Relaxed structures from a DFT study of the reaction O-H* + SiPh(OMe)3 → O-SiPh(OMe)2* + MeOH (first ligand exchange) on hydroxylated α-Al2O3(0001), with 15.3 bridging OH per nm²

They can include metastable forms and reference structures, such as a clean host or a free molecule. Learned potentials proposed many of the starting structures, and made any amorphous part.

A molecule (C9H14O3Si), relaxed in r2SCAN+rVV10:
27
C9H14O3Si
Si -0.548 -0.49 0.623
C 2.12 0.316 0.032
C 3.084 1.057 -0.64
C 2.708 1.945 -1.641
C 1.366 2.087 -1.973
C 0.405 1.342 -1.302
C 0.763 0.445 -0.286
H 2.42 -0.378 0.808
H 4.131 0.942 -0.384
H 3.46 2.522 -2.165
H 1.07 2.775 -2.756
H -0.64 1.452 -1.576
C -1.539 -1.683 -1.568
O -1.757 -0.905 -0.4
H -0.773 -1.235 -2.209
H -1.226 -2.699 -1.309
H -2.477 -1.734 -2.12
C -0.488 -2.63 2.231
O 0.178 -1.77 1.315
H 0.181 -3.457 2.463
H -1.41 -3.032 1.799
H -0.735 -2.097 3.152
C -2.093 1.491 1.564
O -1.268 0.363 1.809
H -1.522 2.301 1.097
H -2.934 1.229 0.917
H -2.477 1.843 2.521

A slab (Al49C9H35O87Si), relaxed in r2SCAN+rVV10 with the first 35 atoms held:
181
Lattice="12.5758 0 0 -6.2879 10.891 0 0 0 27.5" pbc="T T F"
Al 0.001 0 6
Al 8.085 1.556 6
Al 3.594 3.112 6
Al -0.897 4.668 6
Al 7.187 6.224 6
Al 2.696 7.78 6
Al -1.796 9.335 6
O 11.002 0.59 6.137
O 1.299 1.069 6.137
O 3.871 1.453 6.137
O 6.511 2.146 6.137
O 9.383 2.625 6.137
O -0.621 3.009 6.137
O 2.019 3.702 6.137
O 4.892 4.181 6.137
O 7.464 4.565 6.137
O -2.472 5.258 6.137
O 0.401 5.737 6.137
O 2.972 6.121 6.137
O 5.612 6.814 6.137
O -4.091 7.293 6.137
O -1.519 7.677 6.137
O 1.121 8.369 6.137
O 3.994 8.848 6.137
O 6.565 9.233 6.137
O -3.37 9.925 6.137
O -0.498 10.404 6.137
O 2.074 10.789 6.137
Al 5.391 1.038 7.002
Al 0.899 2.594 7.002
Al 8.984 4.149 7.002
Al 4.492 5.705 7.002
Al 0.001 7.261 7.002
Al -4.491 8.817 7.002
Al 3.594 10.373 7.002
Al 2.695 0.519 7.279
Al 10.78 2.075 7.282
Al 6.288 3.63 7.279
Al 1.798 5.187 7.28
Al -2.693 6.742 7.281
Al 5.389 8.3 7.28
Al 0.9 9.854 7.28
O 4.278 0.062 8.279
O 6.79 0.561 8.278
O 9.597 0.936 8.279
O -0.216 1.621 8.28
O 2.297 2.113 8.274
O 5.106 2.489 8.278
O 7.867 3.18 8.284
O 10.38 3.672 8.28
O 0.614 4.043 8.277
O 3.378 4.731 8.275
O 5.89 5.227 8.28
O 8.697 5.6 8.282
O -1.114 6.288 8.28
O 1.402 6.782 8.278
O 4.209 7.156 8.279
O 6.971 7.845 8.28
O -3.09 8.337 8.276
O -0.281 8.711 8.277
O 2.479 9.403 8.279
O 4.993 9.897 8.278
O -4.773 10.267 8.278
Al 3.592 3.11 9.143
Al 7.185 6.226 9.148
Al -1.791 9.33 9.147
Al 0.002 0 9.155
Al 8.086 1.556 9.153
Al -0.896 4.666 9.153
Al 2.698 7.782 9.157
Al 5.389 1.034 9.609
Al 0.893 2.59 9.61
Al 8.978 4.153 9.614
Al 4.489 5.707 9.608
Al 0.008 7.258 9.611
Al -4.492 8.82 9.607
Al 3.592 10.378 9.613
O 8.363 0.128 10.466
O 11.186 0.486 10.469
O 1.113 0.961 10.463
O 3.864 1.666 10.452
O 6.691 2.036 10.47
O 9.191 2.528 10.472
O -0.623 3.232 10.467
O 2.201 3.585 10.459
O 4.698 4.075 10.466
O 7.453 4.795 10.476
O -2.29 5.145 10.473
O 0.213 5.626 10.462
O 2.977 6.33 10.462
O 5.797 6.711 10.47
O 8.306 7.188 10.461
O -1.512 7.896 10.464
O 1.313 8.251 10.466
O 3.805 8.747 10.46
O 6.569 9.463 10.46
O -3.181 9.804 10.465
O -0.674 10.296 10.464
Al 2.697 0.498 11.385
Al 10.778 2.077 11.39
Al 6.274 3.633 11.381
Al 1.8 5.179 11.388
Al -2.687 6.739 11.382
Al 5.39 8.329 11.389
Al 0.917 9.845 11.381
Al -0.015 0.032 11.733
Al 8.053 1.591 11.728
Al 3.552 3.09 11.706
Al -0.91 4.686 11.728
Al 7.177 6.264 11.71
Al 2.701 7.776 11.737
Al -1.805 9.349 11.714
O 5.11 2.663 12.545
O 6.952 0.439 12.628
H 4.82 0.597 12.647
O 9.594 1.122 12.577
O -0.419 1.553 12.635
O 2.429 1.969 12.58
O 7.634 3.124 12.628
O -2.042 3.562 12.618
O 0.623 4.218 12.584
O 3.145 4.584 12.649
O 5.972 5.178 12.609
O 8.699 5.766 12.574
O -1.311 6.215 12.63
O 1.567 6.651 12.581
H -0.554 6.827 12.626
O 4.247 7.44 12.618
O 6.784 7.782 12.617
O -2.928 8.217 12.613
H 7.528 8.407 12.647
O -0.267 8.876 12.575
O 2.283 9.313 12.621
O 5.125 9.811 12.583
H 3.054 9.906 12.647
O -4.765 10.421 12.571
O -2.211 10.864 12.616
H 0.331 2.175 12.653
H 8.385 3.741 12.657
H 3.979 5.06 12.722
H 4.654 6.594 12.83
H 7.411 0.129 13.413
H -1.624 3.269 13.432
H -2.502 7.913 13.418
H 5.39 9.44 13.427
H 9.764 1.393 13.479
H 2.747 1.741 13.457
H 5.256 2.821 13.478
H 0.815 4.509 13.479
H 6.286 4.904 13.475
H 8.852 6.053 13.473
H 1.85 6.355 13.454
H -0.117 9.199 13.463
H -4.592 10.715 13.466
H 5.623 7.288 15.035
H -0.203 6.618 15.063
O 1.595 5.664 15.21
H 3.944 7.784 15.227
O 4.34 5.741 15.419
H 1.169 7.688 15.424
H 5.332 0.777 15.604
C 0.719 6.714 15.638
C 4.715 7.11 15.61
H -3.024 10.31 15.623
C 3.203 0.498 15.705
C 4.367 1.261 15.695
H 1.054 0.536 15.793
C 1.965 1.125 15.791
C 1.891 2.514 15.848
C 4.288 2.646 15.769
H 5.2 3.236 15.764
C 3.049 3.298 15.832
H 0.917 2.991 15.884
Si 2.936 5.134 15.984
H 0.515 6.631 16.706
H 4.893 7.313 16.67
O 2.705 5.613 17.536
H 4.628 5.582 18.341
C 3.612 5.242 18.564
H 3.629 4.156 18.699
H 3.281 5.707 19.493

A slab (Al49C9H35O87Si), relaxed in r2SCAN+rVV10 with the first 35 atoms held:
181
Lattice="12.5758 0 0 -6.2879 10.891 0 0 0 27.5" pbc="T T F"
Al 0.001 0 6
Al 8.085 1.556 6
Al 3.594 3.112 6
Al -0.897 4.668 6
Al 7.187 6.224 6
Al 2.696 7.78 6
Al -1.796 9.335 6
O 11.002 0.59 6.137
O 1.299 1.069 6.137
O 3.871 1.453 6.137
O 6.511 2.146 6.137
O 9.383 2.625 6.137
O -0.621 3.009 6.137
O 2.019 3.702 6.137
O 4.892 4.181 6.137
O 7.464 4.565 6.137
O -2.472 5.258 6.137
O 0.401 5.737 6.137
O 2.972 6.121 6.137
O 5.612 6.814 6.137
O -4.091 7.293 6.137
O -1.519 7.677 6.137
O 1.121 8.369 6.137
O 3.994 8.848 6.137
O 6.565 9.233 6.137
O -3.37 9.925 6.137
O -0.498 10.404 6.137
O 2.074 10.789 6.137
Al 5.391 1.038 7.002
Al 0.899 2.594 7.002
Al 8.984 4.149 7.002
Al 4.492 5.705 7.002
Al 0.001 7.261 7.002
Al -4.491 8.817 7.002
Al 3.594 10.373 7.002
Al 2.695 0.519 7.28
Al 10.78 2.075 7.281
Al 6.288 3.631 7.28
Al 1.797 5.187 7.28
Al -2.694 6.743 7.281
Al 5.39 8.298 7.281
Al 0.899 9.854 7.281
O 4.275 0.065 8.28
O 6.789 0.559 8.278
O 9.599 0.933 8.279
O -0.217 1.62 8.282
O 2.297 2.114 8.276
O 5.107 2.488 8.278
O 7.869 3.177 8.281
O 10.382 3.671 8.279
O 0.614 4.044 8.278
O 3.377 4.733 8.276
O 5.891 5.227 8.276
O 8.7 5.601 8.28
O -1.116 6.289 8.281
O 1.396 6.784 8.276
O 4.208 7.157 8.278
O 6.971 7.846 8.28
O -3.092 8.339 8.279
O -0.284 8.713 8.279
O 2.479 9.4 8.282
O 4.992 9.894 8.281
O -4.775 10.268 8.28
Al 8.087 1.554 9.149
Al 3.593 3.112 9.148
Al 7.186 6.223 9.15
Al -1.795 9.335 9.149
Al -0.897 4.666 9.152
Al 2.695 7.776 9.152
Al -6.286 10.889 9.154
Al 5.386 1.041 9.61
Al 0.896 2.593 9.611
Al 8.981 4.151 9.612
Al 4.488 5.708 9.611
Al -0.001 7.261 9.61
Al -4.495 8.818 9.612
Al 3.592 10.369 9.613
O 2.961 6.341 10.448
O 8.363 0.122 10.465
O 11.185 0.477 10.472
O 1.111 0.964 10.468
O 3.866 1.674 10.459
O 6.697 2.033 10.467
O 9.198 2.522 10.468
O -0.622 3.231 10.465
O 2.203 3.588 10.461
O 4.704 4.076 10.458
O 7.463 4.788 10.465
O -2.289 5.143 10.474
O 0.209 5.629 10.461
O 5.803 6.703 10.461
O 8.302 7.189 10.467
O -1.518 7.902 10.466
O 1.302 8.26 10.468
O 3.805 8.74 10.471
O 6.565 9.455 10.468
O -3.187 9.813 10.47
O -0.684 10.303 10.467
Al 2.696 0.519 11.389
Al 10.782 2.074 11.385
Al 6.284 3.63 11.384
Al 1.795 5.185 11.382
Al -2.693 6.74 11.383
Al 5.39 8.295 11.396
Al 0.901 9.853 11.379
Al 12.555 0.018 11.727
Al 8.063 1.582 11.72
Al 3.57 3.132 11.716
Al -0.909 4.685 11.728
Al 7.165 6.243 11.719
Al 2.674 7.788 11.727
Al -1.819 9.358 11.718
O 5.113 2.656 12.547
O 4.222 7.331 12.537
O 6.951 0.443 12.623
O 9.603 1.107 12.575
O -0.418 1.544 12.631
O 2.448 2 12.607
H 0.335 2.16 12.643
O 7.66 3.103 12.629
O -2.031 3.555 12.626
O 0.631 4.217 12.572
O 3.173 4.658 12.614
O 6.027 5.119 12.599
H 3.936 5.259 12.613
O 8.706 5.767 12.573
O -1.314 6.217 12.626
O 1.534 6.672 12.586
H -0.555 6.826 12.624
O 6.767 7.762 12.634
O -2.937 8.221 12.615
O -0.279 8.889 12.58
O 2.274 9.324 12.628
O 5.136 9.783 12.608
H 3.043 9.921 12.634
O -4.767 10.435 12.574
O -2.217 10.876 12.632
H 4.814 0.612 12.651
H 8.408 3.724 12.65
H 7.518 8.38 12.657
H 7.41 0.134 13.408
H 2.852 1.749 13.442
H -1.595 3.25 13.425
H 6.377 4.818 13.441
H -2.513 7.924 13.424
H 5.495 9.458 13.437
H 9.767 1.402 13.47
H 5.285 2.862 13.467
H 0.864 4.446 13.477
H 8.849 6.063 13.472
H 1.813 6.357 13.451
H 4.418 7.23 13.469
H -0.144 9.228 13.465
H -4.607 10.726 13.471
H 2.797 8.566 14.787
H -0.545 5.878 14.862
O 1.406 5.384 15.236
O 3.726 6.825 15.44
H 6.043 0.835 15.633
C 0.204 6.061 15.633
H 3.581 0.66 15.697
C 4.052 1.635 15.741
C 5.44 1.732 15.707
C 6.051 2.981 15.741
H 7.13 3.057 15.686
H 0.371 7.14 15.707
C 3.353 8.193 15.651
H 2.195 2.705 15.808
C 3.277 2.787 15.802
C 3.873 4.054 15.828
C 5.271 4.132 15.804
H 5.75 5.106 15.818
H 4.269 8.778 15.761
Si 2.839 5.57 16.003
H -0.133 5.687 16.601
H 2.755 8.303 16.561
O 2.418 5.871 17.559
H 4.053 6.907 18.335
C 3.4 6.059 18.568
H 4.018 5.164 18.686
H 2.886 6.259 19.508

A slab (Al49C9H35O87Si), relaxed in r2SCAN+rVV10 with the first 35 atoms held:
181
Lattice="12.5758 0 0 -6.2879 10.891 0 0 0 27.5" pbc="T T F"
Al 0.001 0 6
Al 8.085 1.556 6
Al 3.594 3.112 6
Al -0.897 4.668 6
Al 7.187 6.224 6
Al 2.696 7.78 6
Al -1.796 9.335 6
O 11.002 0.59 6.137
O 1.299 1.069 6.137
O 3.871 1.453 6.137
O 6.511 2.146 6.137
O 9.383 2.625 6.137
O -0.621 3.009 6.137
O 2.019 3.702 6.137
O 4.892 4.181 6.137
O 7.464 4.565 6.137
O -2.472 5.258 6.137
O 0.401 5.737 6.137
O 2.972 6.121 6.137
O 5.612 6.814 6.137
O -4.091 7.293 6.137
O -1.519 7.677 6.137
O 1.121 8.369 6.137
O 3.994 8.848 6.137
O 6.565 9.233 6.137
O -3.37 9.925 6.137
O -0.498 10.404 6.137
O 2.074 10.789 6.137
Al 5.391 1.038 7.002
Al 0.899 2.594 7.002
Al 8.984 4.149 7.002
Al 4.492 5.705 7.002
Al 0.001 7.261 7.002
Al -4.491 8.817 7.002
Al 3.594 10.373 7.002
Al 2.696 0.519 7.28
Al 10.78 2.075 7.281
Al 6.288 3.631 7.28
Al 1.797 5.186 7.28
Al -2.694 6.743 7.282
Al 5.391 8.298 7.28
Al 0.899 9.854 7.28
O 4.276 0.064 8.279
O 6.789 0.559 8.279
O 9.598 0.933 8.28
O -0.217 1.621 8.281
O 2.296 2.114 8.274
O 5.107 2.488 8.277
O 7.868 3.177 8.282
O 10.381 3.671 8.28
O 0.612 4.044 8.276
O 3.377 4.734 8.274
O 5.892 5.228 8.276
O 8.699 5.6 8.282
O -1.116 6.289 8.281
O 1.398 6.783 8.276
O 4.209 7.157 8.277
O 6.971 7.845 8.281
O -3.092 8.338 8.28
O -0.284 8.713 8.279
O 2.479 9.401 8.28
O 4.993 9.895 8.279
O -4.774 10.267 8.279
Al 3.594 3.112 9.144
Al 2.697 7.777 9.148
Al 8.086 1.555 9.15
Al -0.896 4.666 9.151
Al 7.186 6.222 9.154
Al -1.795 9.335 9.151
Al -6.284 10.89 9.153
Al 5.386 1.04 9.611
Al 0.897 2.592 9.61
Al 8.978 4.151 9.614
Al 4.489 5.705 9.61
Al -0.002 7.262 9.61
Al -4.493 8.817 9.613
Al 3.593 10.373 9.61
O 8.364 0.121 10.464
O 11.185 0.476 10.474
O 1.109 0.96 10.464
O 3.866 1.674 10.455
O 6.693 2.031 10.474
O 9.198 2.521 10.468
O -0.62 3.232 10.466
O 2.202 3.595 10.45
O 4.704 4.075 10.455
O 7.459 4.785 10.47
O -2.289 5.145 10.473
O 0.211 5.631 10.463
O 2.968 6.344 10.452
O 5.799 6.7 10.467
O 8.298 7.188 10.471
O -1.518 7.901 10.467
O 1.304 8.261 10.465
O 3.806 8.744 10.464
O 6.564 9.453 10.468
O -3.186 9.813 10.471
O -0.682 10.302 10.466
Al 2.696 0.52 11.397
Al 10.783 2.074 11.384
Al 6.279 3.626 11.397
Al 1.8 5.182 11.38
Al -2.694 6.743 11.387
Al 5.389 8.293 11.385
Al 0.901 9.853 11.38
Al 12.555 0.017 11.726
Al 8.065 1.578 11.72
Al 3.567 3.125 11.706
Al -0.917 4.69 11.724
Al 7.162 6.237 11.728
Al 2.672 7.794 11.717
Al -1.817 9.361 11.722
O 4.216 7.317 12.546
O 6.958 0.437 12.625
O 9.608 1.103 12.574
O -0.413 1.544 12.635
O 2.427 2.003 12.57
H 0.349 2.152 12.626
O 5.101 2.664 12.568
O 7.665 3.097 12.633
O -2.036 3.553 12.619
H 8.41 3.722 12.65
O 0.621 4.216 12.575
O 3.167 4.644 12.615
O 6.03 5.111 12.609
H 3.918 5.261 12.647
O 8.708 5.765 12.571
O -1.317 6.212 12.635
O 1.542 6.665 12.586
H -0.559 6.822 12.647
O 6.763 7.761 12.637
O -2.937 8.222 12.615
O -0.277 8.885 12.577
O 2.277 9.317 12.632
O 5.144 9.775 12.618
H 3.041 9.92 12.647
O -4.769 10.429 12.575
O -2.222 10.874 12.633
H 4.793 0.628 12.671
H 7.518 8.374 12.654
H 7.415 0.116 13.406
H -1.603 3.255 13.423
H 1.892 6.41 13.445
H -2.518 7.923 13.425
H 5.562 9.458 13.423
H 9.77 1.399 13.469
H 2.736 1.854 13.472
H 5.183 2.993 13.469
H 0.81 4.512 13.466
H 6.357 4.819 13.463
H 8.868 6.03 13.476
H 4.365 7.51 13.471
H -0.135 9.209 13.466
H -4.572 10.71 13.468
H 6.997 2.247 14.855
H 5.63 1.179 15.231
H 0.927 1.584 15.169
O 2.904 2.11 15.364
O 5.3 3.233 15.42
C 6.161 2.086 15.535
H 4.205 8.205 15.719
H 1.767 8.585 15.656
H 5.103 5.91 15.837
C 1.281 6.496 15.837
H 0.21 6.657 15.797
C 3.526 7.361 15.78
C 2.153 7.578 15.761
C 1.753 1.444 15.872
C 3.169 4.965 15.935
C 1.789 5.205 15.931
C 4.029 6.067 15.86
H 1.972 0.377 15.963
H 1.094 4.37 15.982
Si 3.814 3.24 16.101
H 6.51 1.983 16.565
H 1.471 1.821 16.857
O 3.863 2.77 17.667
H 5.08 4.362 18.282
C 4.447 3.567 18.689
H 5.06 2.926 19.324
H 3.664 4.026 19.296

A slab (Al49C9H35O87Si), relaxed in r2SCAN+rVV10 with the first 35 atoms held:
181
Lattice="12.5758 0 0 -6.2879 10.891 0 0 0 27.5" pbc="T T F"
Al 0.001 0 6
Al 8.085 1.556 6
Al 3.594 3.112 6
Al -0.897 4.668 6
Al 7.187 6.224 6
Al 2.696 7.78 6
Al -1.796 9.335 6
O 11.002 0.59 6.137
O 1.299 1.069 6.137
O 3.871 1.453 6.137
O 6.511 2.146 6.137
O 9.383 2.625 6.137
O -0.621 3.009 6.137
O 2.019 3.702 6.137
O 4.892 4.181 6.137
O 7.464 4.565 6.137
O -2.472 5.258 6.137
O 0.401 5.737 6.137
O 2.972 6.121 6.137
O 5.612 6.814 6.137
O -4.091 7.293 6.137
O -1.519 7.677 6.137
O 1.121 8.369 6.137
O 3.994 8.848 6.137
O 6.565 9.233 6.137
O -3.37 9.925 6.137
O -0.498 10.404 6.137
O 2.074 10.788 6.137
Al 5.39 1.038 7.002
Al 0.899 2.594 7.002
Al 8.984 4.149 7.002
Al 4.492 5.705 7.002
Al 0.001 7.261 7.002
Al -4.49 8.817 7.002
Al 3.594 10.373 7.002
Al 2.695 0.52 7.281
Al 10.78 2.075 7.282
Al 6.289 3.631 7.28
Al 1.798 5.187 7.281
Al -2.694 6.743 7.282
Al 5.39 8.298 7.281
Al 0.899 9.854 7.28
O 4.276 0.065 8.28
O 6.79 0.559 8.278
O 9.599 0.933 8.28
O -0.217 1.62 8.282
O 2.297 2.114 8.276
O 5.107 2.488 8.278
O 7.869 3.177 8.281
O 10.382 3.671 8.28
O 0.614 4.044 8.278
O 3.377 4.733 8.275
O 5.891 5.227 8.276
O 8.7 5.601 8.281
O -1.116 6.29 8.281
O 1.397 6.784 8.277
O 4.208 7.157 8.278
O 6.972 7.846 8.28
O -3.091 8.339 8.28
O -0.284 8.713 8.279
O 2.48 9.4 8.282
O 4.992 9.894 8.281
O -4.774 10.268 8.281
Al 8.087 1.555 9.15
Al 3.593 3.112 9.148
Al -1.794 9.335 9.149
Al -0.896 4.667 9.153
Al 7.186 6.223 9.151
Al 2.696 7.777 9.153
Al -6.286 10.89 9.154
Al 5.387 1.042 9.61
Al 0.896 2.593 9.611
Al 8.981 4.151 9.612
Al 4.488 5.709 9.61
Al -0.001 7.261 9.61
Al -4.494 8.818 9.613
Al 3.592 10.37 9.613
O 2.961 6.343 10.448
O 8.363 0.122 10.466
O 11.185 0.477 10.473
O 1.111 0.964 10.468
O 3.866 1.675 10.458
O 6.697 2.034 10.467
O 9.199 2.522 10.468
O -0.621 3.231 10.466
O 2.203 3.589 10.461
O 4.705 4.077 10.457
O 7.464 4.788 10.465
O -2.288 5.143 10.474
O 0.21 5.628 10.461
O 5.803 6.703 10.461
O 8.302 7.189 10.468
O -1.518 7.902 10.467
O 1.302 8.261 10.468
O 3.805 8.74 10.471
O 6.565 9.455 10.469
O -3.187 9.814 10.471
O -0.684 10.304 10.467
Al 2.695 0.521 11.387
Al 10.783 2.074 11.385
Al 6.285 3.631 11.384
Al 1.796 5.186 11.382
Al -2.693 6.74 11.383
Al 5.39 8.295 11.396
Al 0.9 9.853 11.38
Al 12.554 0.018 11.728
Al 8.063 1.583 11.72
Al 3.569 3.134 11.716
Al -0.91 4.686 11.728
Al 7.166 6.243 11.72
Al 2.675 7.789 11.727
Al -1.82 9.359 11.718
O 5.114 2.656 12.547
O 4.221 7.326 12.538
O 6.952 0.443 12.625
O 9.603 1.107 12.576
O -0.417 1.544 12.632
O 2.449 2 12.607
H 0.336 2.159 12.645
O 7.661 3.103 12.63
O -2.031 3.554 12.625
O 0.63 4.219 12.575
O 3.172 4.659 12.613
O 6.029 5.118 12.599
H 3.931 5.266 12.616
O 8.707 5.767 12.574
O -1.314 6.217 12.625
O 1.532 6.673 12.582
H -0.553 6.826 12.623
O 6.768 7.762 12.635
O -2.938 8.222 12.616
O -0.281 8.892 12.583
O 2.276 9.324 12.629
O 5.137 9.781 12.61
H 3.044 9.923 12.633
O -4.767 10.436 12.575
O -2.217 10.877 12.632
H 4.815 0.613 12.651
H 8.408 3.725 12.652
H 7.518 8.38 12.658
H 7.413 0.134 13.409
H 2.859 1.744 13.438
H -1.593 3.25 13.425
H 6.379 4.817 13.441
H -2.513 7.928 13.425
H 5.503 9.456 13.436
H 9.765 1.408 13.469
H 5.284 2.866 13.466
H 0.859 4.457 13.478
H 8.85 6.067 13.471
H 1.804 6.363 13.452
H 4.412 7.256 13.474
H -0.154 9.247 13.463
H -4.61 10.732 13.471
H 2.89 8.649 14.794
H -0.523 5.976 14.868
O 1.427 5.481 15.244
O 3.769 6.888 15.456
H 5.976 0.857 15.623
C 0.245 6.21 15.606
H 0.432 7.288 15.58
H 3.512 0.727 15.697
C 4.001 1.694 15.741
C 5.39 1.765 15.704
C 6.024 3.002 15.74
H 7.104 3.059 15.682
C 3.42 8.262 15.668
H 2.163 2.796 15.816
C 3.247 2.859 15.81
C 3.866 4.115 15.839
C 5.265 4.167 15.811
H 5.761 5.133 15.825
H 4.344 8.828 15.804
Si 2.859 5.648 16.017
H -0.079 5.926 16.609
H 2.802 8.379 16.563
O 2.437 5.957 17.571
H 4.109 6.947 18.327
C 3.415 6.14 18.584
H 3.991 5.223 18.743
H 2.902 6.399 19.51

A slab (Al49C8H31O86Si), relaxed in r2SCAN+rVV10 with the first 35 atoms held:
175
Lattice="12.5758 0 0 -6.2879 10.891 0 0 0 27.5" pbc="T T F"
Al 0.001 0 6
Al 8.085 1.556 6
Al 3.594 3.112 6
Al -0.897 4.668 6
Al 7.187 6.224 6
Al 2.696 7.78 6
Al -1.796 9.335 6
O 11.002 0.59 6.137
O 1.299 1.069 6.137
O 3.871 1.453 6.137
O 6.511 2.146 6.137
O 9.383 2.625 6.137
O -0.621 3.009 6.137
O 2.019 3.702 6.137
O 4.892 4.181 6.137
O 7.464 4.565 6.137
O -2.472 5.258 6.137
O 0.401 5.737 6.137
O 2.972 6.121 6.137
O 5.612 6.814 6.137
O -4.091 7.293 6.137
O -1.519 7.677 6.137
O 1.121 8.369 6.137
O 3.994 8.848 6.137
O 6.565 9.233 6.137
O -3.37 9.925 6.137
O -0.498 10.404 6.137
O 2.074 10.789 6.137
Al 5.391 1.038 7.002
Al 0.899 2.594 7.002
Al 8.984 4.149 7.002
Al 4.492 5.705 7.002
Al 0.001 7.261 7.002
Al -4.491 8.817 7.002
Al 3.594 10.373 7.002
Al 2.696 0.519 7.28
Al 10.78 2.075 7.28
Al 6.289 3.631 7.281
Al 1.797 5.188 7.282
Al -2.694 6.743 7.28
Al 5.39 8.299 7.282
Al 0.899 9.855 7.281
O 4.276 0.065 8.279
O 6.79 0.56 8.279
O 9.598 0.934 8.28
O -0.215 1.622 8.28
O 2.298 2.114 8.276
O 5.107 2.488 8.278
O 7.869 3.177 8.282
O 10.381 3.671 8.277
O 0.616 4.047 8.28
O 3.376 4.735 8.285
O 5.89 5.225 8.274
O 8.7 5.6 8.278
O -1.112 6.286 8.281
O 1.4 6.783 8.28
O 4.202 7.153 8.286
O 6.97 7.846 8.277
O -3.093 8.339 8.274
O -0.281 8.711 8.279
O 2.477 9.403 8.279
O 4.992 9.895 8.277
O -4.774 10.269 8.278
Al 3.596 3.108 9.149
Al -0.898 4.664 9.149
Al 7.184 6.221 9.145
Al 0.002 0 9.152
Al 8.086 1.555 9.154
Al 2.691 7.785 9.154
Al -1.795 9.333 9.151
Al 5.391 1.036 9.612
Al 0.898 2.593 9.609
Al 8.981 4.149 9.611
Al 4.483 5.706 9.617
Al 0 7.265 9.613
Al -4.492 8.819 9.608
Al 3.591 10.375 9.611
O 5.803 6.701 10.449
O 8.363 0.121 10.467
O 11.187 0.48 10.469
O 1.113 0.965 10.467
O 3.873 1.674 10.463
O 6.697 2.034 10.47
O 9.199 2.523 10.469
O -0.624 3.235 10.454
O 2.211 3.582 10.459
O 4.709 4.075 10.465
O 7.465 4.788 10.465
O -2.286 5.144 10.468
O 0.225 5.644 10.482
O 2.948 6.338 10.493
O 8.298 7.189 10.459
O -1.53 7.895 10.451
O 1.312 8.252 10.476
O 3.806 8.741 10.455
O 6.566 9.46 10.458
O -3.186 9.812 10.467
O -0.684 10.296 10.462
Al 2.698 0.516 11.386
Al 10.783 2.079 11.384
Al 6.294 3.63 11.39
Al 1.803 5.159 11.397
Al -2.702 6.742 11.375
Al 5.398 8.302 11.371
Al 0.9 9.853 11.392
Al 12.554 0.021 11.727
Al 8.065 1.575 11.729
Al 3.58 3.125 11.717
Al -0.909 4.691 11.719
Al 7.162 6.246 11.714
Al 2.688 7.794 11.729
Al -1.815 9.356 11.723
O 0.635 4.218 12.536
O 4.253 7.317 12.502
O -0.27 8.884 12.527
O 6.936 0.445 12.603
O 9.61 1.109 12.574
O -0.416 1.55 12.628
O 2.448 2.001 12.607
H 0.343 2.159 12.634
O 5.117 2.656 12.571
O 7.663 3.099 12.633
O -2.028 3.565 12.62
O 3.174 4.647 12.618
O 6.034 5.117 12.601
H 3.92 5.27 12.634
O 8.702 5.771 12.57
O -1.315 6.226 12.616
H -0.608 6.889 12.561
O 6.77 7.768 12.616
O -2.938 8.222 12.611
H 7.521 8.384 12.645
O 2.288 9.321 12.628
O 5.136 9.781 12.599
H 3.046 9.931 12.643
O -4.767 10.434 12.565
O -2.222 10.877 12.626
H 4.828 0.59 12.653
H 8.411 3.72 12.659
O 1.605 6.712 12.784
H 7.273 0.13 13.444
H 2.843 1.714 13.434
H -1.604 3.26 13.426
H 4.461 7.437 13.428
H -2.533 7.943 13.435
H 5.482 9.466 13.438
H 9.767 1.389 13.475
H 5.283 2.926 13.474
H 0.855 4.401 13.459
H 6.402 4.863 13.45
H 8.838 6.08 13.466
H -0.047 8.838 13.463
H -4.595 10.68 13.473
Si 1.586 6.706 14.395
H -1.048 5.5 14.914
O 0.563 7.904 14.905
O 1.023 5.277 15.004
C 3.227 6.96 15.244
H 3.128 9.11 15.182
H 3.663 4.866 15.432
C -0.275 5.058 15.548
C 3.72 8.251 15.483
H -0.431 3.979 15.607
C 4.027 5.872 15.612
C 4.976 8.447 16.049
C 5.283 6.064 16.176
H 5.343 9.454 16.218
C 0.399 8.255 16.27
H 5.892 5.208 16.448
C 5.762 7.351 16.39
H 0.609 9.32 16.396
H -0.341 5.468 16.559
H -0.632 8.061 16.576
H 6.746 7.502 16.819
H 1.075 7.694 16.921
